Relaxed structures: Pm-3m RuAl(100) on Fm-3m MgO(100)

1 cell of RuAl(100) on 1 of MgO(100), with [001] along [011]; the film is strained by −0.7% and −0.7% in the plane and +0.8% along its normal. The learned potential PET-MAD placed the film on the substrate, for up to three pairs of terminations. DFT then relaxed up to 6 Å on each side of the interface, with the rest of the substrate held and the rest of the film rigid, and the same atoms of each slab alone.

The interface (4 Al, 9 Mg, 9 O and 4 Ru atoms), relaxed in r2SCAN+rVV10:
26
Lattice="2.9591 0 0 0 2.9591 0 0 0 43.2" pbc="T T F"
Mg 2.956 0 7.067
O 1.477 1.479 7.051
Mg 1.477 1.479 9.155
O 2.956 2.958 9.174
Mg 2.957 2.959 11.25
O 1.478 1.479 11.267
O 0 0 13.35
Mg 1.48 1.48 13.35
Mg 0 0 15.442
O 1.48 1.48 15.442
O 0 0 17.535
Mg 1.48 1.48 17.535
Mg 0.001 0 19.634
O 1.48 1.48 19.631
O 0.001 0 21.736
Mg 1.48 1.48 21.724
O 1.481 1.48 23.794
Mg 0.001 0 23.877
Ru 1.482 1.48 26.009
Al 0.003 0.001 27.44
Ru 1.482 1.48 28.933
Al 0.003 0.001 30.436
Ru 1.483 1.48 31.931
Al 0.004 0.001 33.391
Ru 1.483 1.479 34.947
Al 0.004 0.003 36.23

The strained slab of Pm-3m RuAl(100) alone (4 Al and 4 Ru atoms), relaxed in r2SCAN+rVV10:
8
Lattice="2.9591 0 0 0 2.9591 0 0 0 24" pbc="T T F"
Ru 1.487 1.481 6.912
Al 0.007 0.001 8.329
Ru 1.487 1.481 9.807
Al 0.007 0.001 11.305
Ru 1.486 1.481 12.785
Al 0.007 0.001 14.245
Ru 1.486 1.479 15.801
Al 0.007 0.003 17.084

The interface (4 Al, 9 Mg, 9 O and 4 Ru atoms), relaxed in r2SCAN+rVV10:
26
Lattice="2.9591 0 0 0 2.9591 0 0 0 43.2" pbc="T T F"
Mg 2.956 0 7.184
O 1.477 1.479 7.168
Mg 1.477 1.479 9.272
O 2.956 2.958 9.291
O 1.478 1.479 11.384
Mg 2.957 2.959 11.367
O 0 0 13.467
Mg 1.48 1.48 13.467
Mg 0 0 15.559
O 1.48 1.48 15.559
O 0 0 17.651
Mg 1.48 1.48 17.651
Mg 0 0 19.744
O 1.48 1.479 19.753
Mg 1.48 1.479 21.837
O 0 0 21.855
O 1.48 1.479 23.926
Mg 0 0 23.972
Al 1.48 1.479 25.939
Ru 0.001 2.959 27.175
Al 1.48 1.479 28.74
Ru 0.001 2.958 30.238
Al 1.48 1.479 31.717
Ru 0.002 2.959 33.216
Al 1.482 1.48 34.694
Ru 0.003 0.001 36.104

The strained slab of Pm-3m RuAl(100) alone (4 Al and 4 Ru atoms), relaxed in r2SCAN+rVV10:
8
Lattice="2.9591 0 0 0 2.9591 0 0 0 24" pbc="T T F"
Al 1.482 1.478 6.924
Ru 0.002 2.958 8.176
Al 1.482 1.478 9.739
Ru 0.002 2.958 11.223
Al 1.482 1.478 12.697
Ru 0.004 2.958 14.196
Al 1.483 1.479 15.675
Ru 0.004 0 17.084
